Relaxed structures from a DFT study of Ba on C's site in SiC (P63mc)

They can include metastable forms and reference structures, such as a clean host or a free molecule. Learned potentials proposed many of the starting structures, and made any amorphous part.

A periodic cell (BaC91Si92, charge +5, atomic moments summing to 0.4 μB), relaxed in r2SCAN:
184
Lattice="1.5389 7.9964 10.0772 10.7724 7.9964 0 -9.2335 10.6619 0" pbc="T T T"
Si 6.153 5.345 0.009
Si -4.616 7.997 0
Si -1.548 7.991 0.013
Si 1.548 7.992 0.013
Si -3.079 10.656 0.004
Si -0.001 10.662 0.01
Si 3.076 10.659 0.004
Si -4.611 13.322 0.007
Si -1.535 13.321 0.005
Si 1.538 13.321 0.008
Si 4.627 13.319 0.01
Si 3.088 15.991 0.006
Si -0.003 1.778 1.73
C 1.556 2.675 1.86
C -0.001 5.332 1.893
C 3.083 5.331 1.886
C -4.62 7.997 1.885
C -1.541 7.995 1.893
C 1.539 7.995 1.893
C 4.618 7.997 1.885
C 7.693 7.995 1.892
C -6.155 10.661 1.893
C -3.078 10.66 1.887
C -0.002 10.661 1.888
C 3.073 10.662 1.886
C 6.151 10.664 1.883
C 9.212 10.673 1.859
C -4.615 13.329 1.89
C -1.535 13.324 1.884
C 1.538 13.323 1.887
C 4.615 13.324 1.89
C 7.688 13.328 1.885
C -3.076 15.996 1.892
C 0.002 15.987 1.885
C 3.076 15.99 1.89
C 1.538 18.638 1.859
Si -1.548 4.47 2.49
Si 1.545 4.469 2.491
Si -3.081 7.117 2.51
Si -0.001 7.12 2.519
Si 3.08 7.118 2.509
Si 6.146 7.106 2.518
Si -4.607 9.768 2.517
Si -1.538 9.773 2.518
Si 1.535 9.774 2.517
Si 4.604 9.772 2.505
Si 7.666 9.766 2.49
Si -6.131 12.431 2.494
Si -3.067 12.431 2.508
Si 0.001 12.433 2.518
Si 3.076 12.434 2.517
Si 6.149 12.44 2.507
Si -4.61 15.109 2.509
Si -1.544 15.094 2.508
Si 1.539 15.092 2.509
Si 4.625 15.097 2.509
Si -0.02 17.75 2.491
Si 3.097 17.752 2.495
C 1.54 4.47 4.401
C -0.001 7.108 4.412
C 3.082 7.139 4.403
C -4.62 9.778 4.41
C -1.539 9.773 4.41
C 1.528 9.774 4.41
C 4.585 9.767 4.401
C 7.668 9.76 4.401
C -6.132 12.427 4.404
C -3.051 12.421 4.401
C 0.004 12.435 4.41
C 3.077 12.436 4.411
C 6.15 12.44 4.409
C 9.23 12.467 4.401
C -4.608 15.11 4.409
C -1.562 15.08 4.403
C 1.539 15.09 4.41
C 4.642 15.085 4.404
C 7.69 15.137 4.404
C -3.078 17.772 4.413
C -0.024 17.751 4.403
C 3.098 17.754 4.405
Ba 1.534 20.432 4.466
Si -1.535 8.009 5.037
Si 1.533 8.009 5.032
Si 4.62 8.006 5.038
Si -3.072 10.649 5.037
Si -0.006 10.661 5.031
Si 3.054 10.664 5.031
Si 6.059 10.668 5.037
Si -4.518 13.333 5.043
Si -1.526 13.309 5.038
Si 1.539 13.305 5.04
Si 4.606 13.318 5.04
Si 7.638 13.41 5.042
Si -0.041 15.899 5.043
Si 3.118 15.901 5.044
Si -3.071 15.999 5.045
Si 6.154 16.006 5.043
Si -6.1 16.072 5.039
Si -0.003 5.364 5.06
Si -1.564 18.643 5.065
Si 4.643 18.644 5.066
Si 8.54 11.062 5.319
Si -7.001 13.729 5.32
Si 1.537 17.857 5.323
C 1.538 7.995 6.921
C -3.082 10.659 6.92
C -0.006 10.663 6.922
C 3.075 10.663 6.921
C 6.147 10.659 6.928
C -4.603 13.324 6.932
C -1.538 13.326 6.921
C 1.539 13.326 6.927
C 4.618 13.329 6.924
C 7.69 13.34 6.933
C 10.769 13.331 6.927
C -6.147 16.002 6.929
C -3.077 15.993 6.927
C -0.007 15.981 6.933
C 3.084 15.982 6.933
C 6.155 15.996 6.925
C 9.23 15.994 6.923
C -4.615 18.662 6.923
C -1.544 18.654 6.932
C 4.62 18.655 6.931
C 1.538 18.653 6.953
C -0.003 21.324 6.951
C 3.08 21.324 6.951
Si -0.005 8.887 7.531
Si 3.077 8.887 7.532
Si 1.533 11.549 7.533
Si -1.55 11.552 7.537
Si 4.607 11.56 7.544
Si -7.693 16.885 7.544
Si 7.638 11.587 7.627
Si -3.061 14.22 7.566
Si -0.002 14.195 7.566
Si 3.079 14.197 7.566
Si 6.143 14.23 7.566
Si 9.23 14.232 7.565
Si 1.539 16.81 7.633
Si -4.602 16.893 7.565
Si -1.547 16.872 7.572
Si 4.626 16.874 7.572
Si 7.694 16.883 7.558
Si -3.088 19.543 7.568
Si -0.031 19.527 7.58
Si 3.108 19.527 7.581
Si 6.168 19.54 7.567
Si 1.539 22.244 7.577
Si 4.678 22.243 7.627
C 3.08 8.884 9.439
C -1.57 11.566 9.433
C 1.537 11.553 9.44
C 4.644 11.566 9.436
C 10.769 16.879 9.438
C 1.54 22.207 9.45
C 3.078 24.845 9.435
C -3.082 14.219 9.453
C -0.002 14.213 9.456
C 3.079 14.213 9.456
C 6.158 14.221 9.453
C 9.236 14.216 9.454
C -4.618 16.884 9.455
C -1.539 16.88 9.455
C 1.538 16.872 9.485
C 4.615 16.881 9.455
C 7.694 16.883 9.451
C -3.077 19.549 9.455
C -0.001 19.545 9.452
C 3.075 19.546 9.452
C 6.149 19.547 9.452
C -1.54 22.218 9.481
C 4.623 22.212 9.481
Si 1.538 7.948 9.972
Si -0.047 10.688 9.97
Si 3.119 10.687 9.973
Si -1.547 13.339 10.071
Si 1.538 13.339 10.072
Si 4.624 13.342 10.073
Si 6.155 15.996 10.075
Si 9.221 15.99 10.069
Si -4.607 18.654 10.072
Si 7.678 18.655 10.069
Si 1.53 23.979 10.075

A periodic cell (BaC47Si48, charge +6), relaxed in HSE06:
96
Lattice="0 0 10.0772 9.2335 5.3309 0 0 10.6619 0" pbc="T T T"
Si 0 5.341 0.005
Si 6.147 5.326 0.005
Si 3.089 5.354 0.011
Si 1.554 7.976 0.011
Si 4.591 7.995 0.011
Si 3.086 10.657 0.005
Si 6.145 10.685 0.011
Si 4.643 13.325 0.011
Si 7.68 13.306 0.011
Si 9.23 7.107 1.667
C 1.552 2.674 1.852
C 4.619 2.671 1.892
C -0.001 5.326 1.905
C 3.083 5.33 1.893
C 6.158 5.332 1.904
C 1.534 7.991 1.892
C 4.613 8.002 1.892
C 7.678 8.004 1.853
C 3.072 10.664 1.905
C 6.148 10.661 1.892
C 7.697 13.322 1.892
C 9.231 15.975 1.853
Si 4.616 4.442 2.51
Si 1.547 4.462 2.486
Si 3.076 7.108 2.489
Si 6.131 7.105 2.486
Si 1.549 9.754 2.487
Si 4.613 9.773 2.51
Si 7.683 9.793 2.486
Si 3.098 12.437 2.486
Si 6.154 12.438 2.489
Si 9.231 12.436 2.51
Si 7.679 15.085 2.486
Ba 0.008 1.779 4.343
C 4.627 4.449 4.414
C 1.548 4.453 4.409
C 3.076 7.109 4.383
C 6.14 7.107 4.408
C 1.541 9.761 4.41
C 4.603 9.78 4.413
C 7.685 9.783 4.409
C 3.091 12.442 4.409
C 6.154 12.438 4.383
C 9.232 12.424 4.413
C 7.686 15.09 4.409
Si 3.138 5.395 5.043
Si 1.563 7.915 5.043
Si 4.53 8.017 5.044
Si 6.097 10.724 5.044
Si 7.669 13.242 5.043
Si 4.702 13.347 5.043
Si 0.001 5.338 5.076
Si 6.148 5.327 5.076
Si 3.084 10.659 5.076
Si 2.178 3.035 5.321
Si 7.062 8.358 5.317
Si 9.229 15.262 5.318
C 0.001 5.338 6.936
C 3.085 5.337 6.923
C 6.15 5.327 6.936
C 1.541 7.987 6.923
C 4.608 7.999 6.923
C 3.084 10.659 6.936
C 6.149 10.668 6.923
C 4.626 13.33 6.923
C 7.692 13.318 6.923
C 1.548 2.671 6.965
C 7.686 8.002 6.964
C 0 10.651 6.964
Si 0.001 3.596 7.567
Si 3.158 3.6 7.632
Si 1.544 6.212 7.579
Si 4.623 6.227 7.579
Si 7.66 6.199 7.567
Si 0.002 8.796 7.631
Si 3.07 8.886 7.579
Si 6.08 8.93 7.63
Si 1.576 11.53 7.568
Si 7.692 11.542 7.579
Si 4.613 11.558 7.579
Si 6.165 14.217 7.579
C 1.539 0.89 9.449
C 0.001 3.553 9.449
C 7.697 6.221 9.448
C 3.12 3.578 9.473
C 1.544 6.211 9.461
C 4.624 6.228 9.461
C 0.001 8.838 9.472
C 3.068 8.887 9.461
C 6.115 8.909 9.472
C 7.692 11.541 9.461
C 4.612 11.559 9.461
C 6.167 14.217 9.461
Si 1.592 2.696 9.979
Si 7.641 8.027 9.979
Si 0 10.601 9.979

A periodic cell (BaC47Si48, charge +5, net moment 1 μB), relaxed in HSE06:
96
Lattice="0 0 10.0772 9.2335 5.3309 0 0 10.6619 0" pbc="T T T"
Si 0.001 5.34 0
Si 6.147 5.326 0
Si 3.088 5.352 0.008
Si 1.552 7.978 0.008
Si 4.595 7.996 0.008
Si 3.086 10.658 0
Si 6.146 10.682 0.008
Si 4.64 13.325 0.008
Si 7.683 13.309 0.008
Si 9.232 7.108 1.732
C 1.554 2.675 1.858
C 4.619 2.67 1.89
C 0.001 5.328 1.895
C 3.083 5.331 1.89
C 6.157 5.332 1.894
C 1.537 7.992 1.89
C 4.614 8.001 1.89
C 7.678 8.006 1.859
C 0 10.643 1.859
C 3.075 10.664 1.895
C 6.151 10.662 1.89
C 7.697 13.323 1.89
Si 4.617 4.443 2.509
Si 1.545 4.464 2.491
Si -0.001 7.106 2.51
Si 3.077 7.108 2.495
Si 6.132 7.101 2.492
Si 1.555 9.756 2.492
Si 4.614 9.774 2.51
Si 7.688 9.797 2.492
Si 3.099 12.433 2.491
Si 6.154 12.438 2.495
Si 7.676 15.087 2.492
C 1.547 4.462 4.406
C 4.631 4.45 4.409
C 0.001 7.091 4.409
C 3.079 7.107 4.387
C 6.137 7.1 4.405
Ba 9.208 7.097 4.44
C 1.558 9.754 4.403
C 4.603 9.783 4.41
C 7.689 9.8 4.403
C 3.099 12.436 4.405
C 6.155 12.44 4.387
C 7.679 15.092 4.406
Si 3.137 5.391 5.043
Si 1.566 7.92 5.043
Si 4.54 8.017 5.046
Si 6.103 10.723 5.043
Si 7.673 13.249 5.046
Si 4.697 13.348 5.043
Si -0.001 5.339 5.068
Si 6.149 5.327 5.069
Si 3.084 10.657 5.068
Si 2.202 3.048 5.318
Si 7.014 8.392 5.322
Si 0.002 9.877 5.322
C 0 5.337 6.933
C 3.084 5.339 6.925
C 6.15 5.327 6.933
C 1.545 7.985 6.926
C 4.603 7.997 6.928
C 3.083 10.659 6.933
C 6.148 10.673 6.926
C 4.627 13.328 6.925
C 7.688 13.316 6.928
C 1.547 2.67 6.96
C 7.686 7.999 6.959
C 9.232 15.984 6.959
Si 0 3.588 7.562
Si 3.148 3.594 7.62
Si 1.545 6.212 7.576
Si 4.62 6.228 7.575
Si 7.665 6.202 7.562
Si 0.001 8.805 7.617
Si 3.071 8.883 7.576
Si 6.088 8.924 7.617
Si 1.569 11.533 7.562
Si 7.689 11.544 7.576
Si 4.614 11.558 7.576
Si 6.165 14.214 7.575
C 1.539 0.89 9.445
C 0.002 3.553 9.445
C 7.695 6.22 9.446
C 3.116 3.576 9.469
C 1.544 6.211 9.458
C 4.623 6.228 9.459
C 0.002 8.843 9.469
C 3.07 8.887 9.459
C 6.12 8.908 9.468
C 7.693 11.542 9.459
C 4.611 11.558 9.458
C 6.166 14.217 9.458
Si 1.586 2.693 9.983
Si 7.648 8.023 9.983
Si 0 10.608 9.983

A periodic cell (BaC47Si48, charge +4), relaxed in HSE06:
96
Lattice="0 0 10.0772 9.2335 5.3309 0 0 10.6619 0" pbc="T T T"
Si 3.087 5.349 0.005
Si 1.55 7.979 0.005
Si 4.598 7.997 0.005
Si 6.146 10.68 0.005
Si 4.637 13.326 0.005
Si 7.685 13.311 0.006
Si 0 1.777 1.784
C 1.556 2.675 1.863
C 4.619 2.67 1.888
C 0.001 5.328 1.887
C 3.083 5.33 1.888
C 6.158 5.332 1.886
C 1.538 7.992 1.887
C 4.616 8 1.889
C 7.678 8.006 1.863
C 0.001 10.642 1.864
C 3.076 10.664 1.887
C 6.152 10.662 1.887
C 7.697 13.324 1.889
Si 4.619 4.444 2.509
Si 1.543 4.466 2.496
Si 0.001 7.105 2.51
Si 3.078 7.108 2.5
Si 6.133 7.098 2.497
Si 1.56 9.757 2.497
Si 4.614 9.776 2.51
Si 7.691 9.799 2.497
Si 3.101 12.43 2.496
Si 6.155 12.439 2.5
Si 7.675 15.089 2.497
C 7.674 4.431 4.404
C 1.545 4.47 4.403
C 4.637 4.453 4.404
C 0.004 7.088 4.405
C 3.081 7.107 4.39
C 6.135 7.094 4.403
C 1.571 9.75 4.399
C 4.601 9.787 4.406
C 7.691 9.812 4.398
C 3.105 12.43 4.402
C 6.156 12.442 4.39
Ba 9.191 7.098 4.531
Si 3.136 5.385 5.044
Si 1.566 7.925 5.044
Si 4.547 8.018 5.049
Si 6.108 10.721 5.044
Si 4.691 13.349 5.043
Si 7.68 13.255 5.048
Si 6.15 5.328 5.063
Si 3.084 10.657 5.061
Si 9.232 10.67 5.061
Si 2.229 3.063 5.321
Si 6.984 8.413 5.324
Si 0.007 9.843 5.322
C 3.083 5.343 6.927
C 6.149 5.327 6.932
C 1.549 7.98 6.928
C 4.598 7.995 6.932
C 3.08 10.659 6.931
C 6.146 10.679 6.928
C 9.232 10.666 6.931
C 4.629 13.325 6.927
C 7.684 13.312 6.932
C 1.543 2.669 6.958
C 7.687 7.997 6.955
C 9.23 15.984 6.955
Si 0 3.582 7.557
Si 3.14 3.59 7.604
Si 1.547 6.212 7.573
Si 4.616 6.231 7.572
Si 7.668 6.204 7.558
Si 0 8.81 7.601
Si 3.071 8.879 7.573
Si 6.091 8.922 7.6
Si 1.563 11.536 7.557
Si 7.685 11.546 7.573
Si 4.615 11.56 7.574
Si 6.165 14.209 7.572
C 1.538 0.89 9.442
C 0.001 3.553 9.442
C 7.695 6.219 9.443
C 3.113 3.574 9.465
C 1.542 6.21 9.457
C 4.622 6.227 9.457
C 0.003 8.845 9.463
C 3.07 8.887 9.457
C 6.123 8.907 9.463
C 7.692 11.542 9.457
C 4.61 11.557 9.457
C 6.165 14.216 9.457
Si 1.581 2.69 9.985
Si 7.652 8.021 9.985
Si -0.001 10.612 9.985
Si 0 5.339 10.073
Si 6.148 5.326 10.073
Si 3.084 10.658 10.074

A periodic cell (BaC47Si48, charge +3, net moment 1 μB), relaxed in HSE06:
96
Lattice="0 0 10.0772 9.2335 5.3309 0 0 10.6619 0" pbc="T T T"
Si 3.091 5.345 0
Si 4.639 13.326 0
Si 0.007 1.777 1.639
C 1.584 2.688 1.867
C 0.009 5.324 1.883
C 3.093 5.335 1.884
C 6.167 5.333 1.882
C 1.545 7.99 1.882
C 4.618 8.002 1.883
C 7.664 8.018 1.865
C 0.007 10.619 1.865
C 3.079 10.667 1.883
C 6.156 10.665 1.882
C 4.631 13.332 1.884
C 7.703 13.32 1.883
Si 4.628 4.445 2.502
Si 1.557 4.457 2.489
Si 0.007 7.101 2.502
Si 3.084 7.11 2.493
Si 6.143 7.108 2.49
Si 1.554 9.758 2.49
Si 4.617 9.778 2.502
Si 7.692 9.789 2.49
Si 3.102 12.442 2.489
Si 6.163 12.438 2.493
Si 7.691 15.088 2.489
C 4.637 4.45 4.4
C 1.554 4.47 4.402
C 0.011 7.087 4.397
C 3.085 7.112 4.386
C 6.138 7.092 4.398
Ba 9.198 7.082 4.37
C 1.577 9.756 4.394
C 4.607 9.788 4.397
C 7.703 9.809 4.394
C 3.114 12.433 4.401
C 6.167 12.437 4.387
C 7.677 15.093 4.399
Si 3.14 5.389 5.037
Si 1.566 7.935 5.04
Si 4.562 8.02 5.044
Si 6.119 10.71 5.04
Si 4.702 13.345 5.037
Si 7.692 13.262 5.044
Si 0.005 5.34 5.054
Si 6.155 5.327 5.055
Si 3.092 10.656 5.054
Si 2.202 3.044 5.31
Si 7.007 8.402 5.323
Si 0.011 9.86 5.323
C 0.006 5.338 6.921
C 3.089 5.34 6.92
C 6.154 5.326 6.921
C 1.557 7.98 6.925
C 4.603 7.994 6.928
C 3.09 10.658 6.92
C 6.153 10.681 6.925
C 4.633 13.327 6.919
C 7.689 13.312 6.928
C 1.55 2.669 6.954
C 7.698 7.995 6.956
C 0.004 10.66 6.957
Si 0.006 3.585 7.554
Si 3.146 3.589 7.608
Si 1.552 6.213 7.569
Si 4.623 6.229 7.567
Si 7.674 6.204 7.556
Si 0.006 8.816 7.596
Si 3.078 8.879 7.569
Si 6.102 8.919 7.595
Si 1.572 11.534 7.554
Si 7.693 11.547 7.569
Si 4.621 11.559 7.569
Si 6.171 14.211 7.567
C 0.008 3.571 9.425
C 7.685 6.21 9.427
C 1.56 11.543 9.425
C 3.115 3.571 9.459
C 1.55 6.212 9.453
C 4.626 6.226 9.452
C 0.009 8.85 9.453
C 3.078 8.886 9.454
C 6.133 8.905 9.452
C 7.699 11.544 9.454
C 4.619 11.557 9.453
C 6.17 14.214 9.452
Si 1.569 2.679 10.004
Si 7.674 8.011 10.001
Si 0.005 10.632 10.001
Si 0.007 5.337 10.066
Si 6.155 5.327 10.065
Si 1.552 7.984 10.075
Si 4.61 7.998 10.075
Si 3.09 10.66 10.066
Si 6.155 10.674 10.075
Si 7.696 13.315 10.075

A periodic cell (BaC47Si48, charge +1, net moment 3 μB), relaxed in HSE06:
96
Lattice="0 0 10.0772 9.2335 5.3309 0 0 10.6619 0" pbc="T T T"
Si 3.087 5.338 0.002
Si 1.544 7.984 0.002
Si 4.608 7.999 0.001
Si 6.149 10.669 0.001
Si 4.63 13.328 0.002
Si 7.694 13.315 0.001
Si 0.001 1.776 1.654
C 1.581 2.688 1.864
C 0.002 5.325 1.875
C 3.085 5.334 1.886
C 6.16 5.331 1.875
C 1.541 7.989 1.886
C 4.613 7.999 1.886
C 7.657 8.018 1.863
C 0.002 10.615 1.864
C 3.075 10.663 1.875
C 6.152 10.664 1.886
C 4.625 13.329 1.886
C 7.697 13.319 1.886
Si 4.623 4.444 2.509
Si 1.545 4.457 2.499
Si 0.002 7.098 2.509
Si 3.08 7.107 2.518
Si 6.139 7.102 2.499
Si 1.552 9.759 2.5
Si 4.611 9.777 2.509
Si 7.691 9.789 2.5
Si 3.095 12.434 2.5
Si 6.158 12.437 2.518
Si 7.683 15.09 2.499
C 7.661 4.432 4.39
C 1.537 4.478 4.39
C 4.643 4.455 4.393
C 0.005 7.075 4.392
C 3.084 7.108 4.404
C 6.133 7.08 4.389
Ba 9.228 7.105 4.407
C 1.577 9.759 4.387
C 4.592 9.791 4.392
C 7.704 9.812 4.387
C 3.107 12.416 4.39
C 6.16 12.439 4.404
Si 0.001 5.333 5.044
Si 6.153 5.327 5.045
Si 3.127 5.362 5.049
Si 3.082 10.659 5.044
Si 4.669 13.35 5.049
Si 1.547 7.946 5.05
Si 4.578 8.024 5.053
Si 6.117 10.689 5.051
Si 7.7 13.275 5.053
Si 2.249 3.074 5.329
Si 6.982 8.41 5.331
Si 0.003 9.832 5.333
C 0.001 5.334 6.923
C 6.152 5.326 6.923
C 3.087 5.354 6.94
C 1.56 7.972 6.941
C 4.59 7.99 6.942
C 3.083 10.658 6.922
C 6.146 10.69 6.941
C 4.643 13.32 6.94
C 7.678 13.304 6.942
C 1.538 2.663 6.971
C 9.232 5.335 6.972
C 7.7 7.99 6.972
Si 0.003 3.573 7.554
Si 3.132 3.583 7.572
Si 1.553 6.213 7.573
Si 4.615 6.232 7.571
Si 7.677 6.207 7.557
Si 0.002 8.822 7.567
Si 3.073 8.874 7.572
Si 6.105 8.914 7.565
Si 1.559 11.539 7.554
Si 7.684 11.547 7.572
Si 4.62 11.561 7.573
Si 6.168 14.204 7.571
C 0.002 3.57 9.43
C 7.679 6.208 9.431
C 0.004 8.846 9.448
C 6.125 8.904 9.447
C 1.556 11.541 9.431
C 3.113 3.572 9.451
C 1.544 6.21 9.46
C 4.623 6.226 9.458
C 3.072 8.885 9.459
C 7.694 11.542 9.459
C 4.613 11.555 9.459
C 6.167 14.214 9.458
Si 1.568 2.68 10.004
Si 7.666 8.011 10.003
Si 0.001 10.627 10.004
Si 0.002 5.335 10.068
Si 6.151 5.326 10.068
Si 3.084 10.658 10.069

A periodic cell (BaC47Si48, net moment 2 μB), relaxed in HSE06:
96
Lattice="0 0 10.0772 9.2335 5.3309 0 0 10.6619 0" pbc="T T T"
Si 3.081 5.33 0.001
Si 1.539 7.993 0.001
Si 4.618 7.999 0
Si 6.154 10.661 0
Si 4.619 13.326 0.001
Si 7.699 13.324 0
Si 0.002 1.776 1.591
C 1.593 2.695 1.889
C 0.002 5.322 1.875
C 3.088 5.337 1.887
C 6.162 5.332 1.876
C 1.542 7.987 1.887
C 4.611 8 1.886
C 7.646 8.025 1.886
C 0.002 10.602 1.886
C 3.074 10.665 1.875
C 6.151 10.667 1.886
C 4.628 13.329 1.887
C 7.696 13.317 1.887
Si 4.625 4.445 2.506
Si 1.551 4.452 2.501
Si 0.002 7.097 2.506
Si 3.08 7.107 2.516
Si 6.141 7.109 2.5
Si 1.545 9.758 2.501
Si 4.611 9.777 2.505
Si 7.685 9.784 2.501
Si 3.093 12.441 2.501
Si 6.158 12.437 2.516
Si 7.69 15.088 2.5
C 7.657 4.43 4.393
C 1.536 4.482 4.393
C 4.64 4.454 4.391
C 0.005 7.078 4.389
C 3.083 7.108 4.407
C 6.128 7.078 4.392
Ba 9.227 7.1 4.354
C 1.58 9.758 4.391
C 4.595 9.789 4.39
C 7.704 9.815 4.39
C 3.111 12.414 4.393
C 6.16 12.439 4.407
Si 0.001 5.337 5.042
Si 6.15 5.325 5.043
Si 3.086 10.657 5.041
Si 3.124 5.359 5.051
Si 1.544 7.949 5.052
Si 4.581 8.023 5.054
Si 6.12 10.686 5.052
Si 4.665 13.349 5.051
Si 7.702 13.278 5.054
Si 2.242 3.07 5.33
Si 6.99 8.404 5.331
Si 0.003 9.842 5.333
C 0.001 5.34 6.914
C 6.146 5.323 6.915
C 3.086 5.352 6.942
C 1.559 7.975 6.943
C 4.593 7.99 6.944
C 3.088 10.655 6.914
C 6.148 10.687 6.943
C 4.641 13.319 6.942
C 7.679 13.306 6.944
C 1.537 2.663 6.971
C 9.232 5.335 6.972
C 7.7 7.99 6.971
Si 0.003 3.579 7.55
Si 3.125 3.579 7.585
Si 1.551 6.215 7.575
Si 4.615 6.23 7.573
Si 7.672 6.204 7.552
Si 0.002 8.83 7.58
Si 3.075 8.875 7.574
Si 6.111 8.91 7.579
Si 1.564 11.536 7.55
Si 7.686 11.549 7.574
Si 4.621 11.558 7.575
Si 6.166 14.204 7.573
C 0.002 3.597 9.406
C 7.657 6.195 9.406
C 1.579 11.527 9.407
C 3.095 3.562 9.457
C 1.543 6.216 9.461
C 4.618 6.223 9.459
C 0.004 8.864 9.455
C 3.078 8.882 9.461
C 6.141 8.895 9.455
C 7.694 11.548 9.46
C 4.618 11.552 9.461
C 6.161 14.212 9.459
Si 0 0.022 10.028
Si 1.519 2.652 10.03
Si 7.716 7.983 10.027
Si 0.002 5.335 10.063
Si 6.151 5.326 10.063
Si 3.084 10.658 10.064

A periodic cell (BaC47Si48, charge -1, net moment 1 μB), relaxed in HSE06:
96
Lattice="0 0 10.0772 9.2335 5.3309 0 0 10.6619 0" pbc="T T T"
Si 4.616 7.997 0.006
Si 6.154 10.663 0.007
Si 0.003 1.775 1.594
C 1.596 2.692 1.877
C 3.083 5.333 1.884
C 6.161 5.337 1.87
C 1.542 7.985 1.885
C 4.606 7.997 1.891
C 7.644 8.025 1.892
C 0.006 10.6 1.878
C 3.079 10.66 1.87
C 6.15 10.67 1.892
C 9.23 10.653 1.87
C 4.628 13.329 1.884
C 7.696 13.321 1.885
Si 1.543 4.447 2.502
Si 4.625 4.447 2.505
Si -0.001 7.096 2.505
Si 3.073 7.1 2.529
Si 6.139 7.11 2.504
Si 1.549 9.757 2.503
Si 4.611 9.775 2.51
Si 7.683 9.784 2.505
Si 3.095 12.436 2.502
Si 6.159 12.446 2.529
Si 7.69 15.096 2.501
Ba 0.04 1.767 4.353
C 1.509 4.464 4.378
C 4.655 4.467 4.375
C 7.655 4.457 4.379
C -0.001 7.063 4.379
C 3.065 7.088 4.415
C 6.114 7.091 4.397
C 1.589 9.758 4.38
C 4.603 9.781 4.397
C 7.688 9.819 4.397
C 3.11 12.397 4.379
C 6.163 12.464 4.415
Si 0.001 5.333 5.035
Si 6.152 5.329 5.035
Si 4.55 8.007 5.046
Si 3.085 10.656 5.035
Si 6.115 10.718 5.046
Si 4.631 2.709 5.066
Si 3.117 5.31 5.067
Si 1.515 7.96 5.063
Si 7.73 13.306 5.066
Si 2.277 3.084 5.341
Si 7.003 8.396 5.319
Si 0.003 9.822 5.339
C 0.003 5.34 6.913
C 6.148 5.323 6.914
C 4.602 7.997 6.939
C 3.086 10.656 6.915
C 6.149 10.676 6.939
C 1.522 2.656 6.976
C 3.093 5.37 6.961
C 9.23 5.351 6.978
C 1.572 7.967 6.956
C 7.688 7.998 6.97
C 4.66 13.311 6.961
C 7.671 13.295 6.958
Si 0.004 3.578 7.548
Si 3.125 3.577 7.539
Si 7.673 6.205 7.549
Si 0.003 8.833 7.541
Si 1.558 6.216 7.58
Si 4.617 6.233 7.575
Si 3.075 8.875 7.574
Si 6.11 8.911 7.593
Si 1.557 11.541 7.553
Si 7.686 11.547 7.574
Si 4.623 11.557 7.575
Si 6.17 14.2 7.579
C 0.002 3.596 9.406
C 3.1 3.562 9.442
C 7.658 6.196 9.405
C 0.005 8.86 9.443
C 1.58 11.526 9.413
C 1.541 6.213 9.465
C 4.621 6.225 9.462
C 3.08 8.88 9.461
C 6.142 8.894 9.463
C 4.62 11.55 9.462
C 7.691 11.546 9.462
C 6.164 14.217 9.464
Si 0.001 0.011 10.021
Si 1.531 2.658 10.021
Si 7.725 7.977 10.035
Si 4.617 2.669 10.074
Si 3.08 5.323 10.074
Si 6.152 5.329 10.064
Si 1.535 7.993 10.076
Si 3.087 10.655 10.065
Si 9.232 10.665 10.064
Si 7.703 13.328 10.075

A periodic cell (BaC47Si48, charge -2), relaxed in HSE06:
96
Lattice="0 0 10.0772 9.2335 5.3309 0 0 10.6619 0" pbc="T T T"
Si 4.615 2.668 0
Si 3.082 5.324 0
Si 1.534 7.994 0
Si 4.62 8.002 0
Si 6.152 10.656 0
Si 7.703 13.325 0
Si 0 1.776 1.591
C 1.594 2.695 1.88
C 0.001 5.324 1.865
C 3.085 5.337 1.886
C 6.16 5.331 1.866
C 1.542 7.988 1.887
C 4.609 7.998 1.886
C 7.642 8.025 1.878
C 0 10.599 1.878
C 3.075 10.663 1.865
C 6.151 10.666 1.886
C 4.627 13.327 1.886
C 7.694 13.317 1.886
Si 4.625 4.446 2.509
Si 1.545 4.451 2.505
Si 0.001 7.096 2.508
Si 3.079 7.107 2.541
Si 6.141 7.106 2.504
Si 1.546 9.762 2.505
Si 4.609 9.777 2.507
Si 7.689 9.783 2.505
Si 3.09 12.437 2.506
Si 6.157 12.437 2.541
Si 7.687 15.09 2.504
Ba 0.022 1.781 4.373
C 7.65 4.433 4.378
C 1.524 4.481 4.378
C 4.655 4.462 4.378
C 0.001 7.063 4.379
C 3.08 7.106 4.423
C 6.127 7.07 4.378
C 1.582 9.77 4.378
C 4.581 9.794 4.379
C 7.715 9.813 4.377
C 3.103 12.404 4.379
C 6.157 12.438 4.423
Si 0.003 5.33 5.029
Si 6.155 5.328 5.029
Si 3.08 10.661 5.029
Si 4.635 2.701 5.067
Si 3.121 5.326 5.066
Si 1.517 7.966 5.066
Si 4.603 8.031 5.063
Si 6.121 10.654 5.065
Si 7.719 13.292 5.063
Si 2.278 3.091 5.34
Si 6.972 8.414 5.335
Si 0.001 9.819 5.338
C 0.003 5.338 6.914
C 6.15 5.325 6.914
C 3.086 10.657 6.914
C 0.001 0.015 6.982
C 1.527 2.656 6.979
C 3.092 5.371 6.963
C 1.571 7.965 6.961
C 4.58 7.988 6.957
C 7.71 7.986 6.983
C 6.146 10.701 6.96
C 4.661 13.315 6.964
C 7.671 13.296 6.958
Si 0.003 3.571 7.548
Si 3.124 3.578 7.531
Si 7.68 6.208 7.549
Si 0.003 8.833 7.532
Si 6.114 8.909 7.532
Si 1.558 11.541 7.549
Si 1.558 6.215 7.579
Si 4.615 6.236 7.578
Si 3.073 8.872 7.577
Si 7.683 11.548 7.577
Si 4.625 11.564 7.579
Si 6.172 14.201 7.578
C 0.001 3.597 9.408
C 3.098 3.563 9.443
C 7.656 6.195 9.407
C 0.003 8.859 9.443
C 6.136 8.896 9.442
C 1.579 11.526 9.409
C 1.543 6.214 9.466
C 4.622 6.224 9.464
C 3.075 8.883 9.465
C 7.694 11.546 9.465
C 4.616 11.552 9.466
C 6.164 14.214 9.465
Si -0.001 0.014 10.023
Si 1.526 2.656 10.024
Si 7.709 7.986 10.022
Si 0.001 5.335 10.064
Si 6.152 5.326 10.064
Si 3.084 10.658 10.064
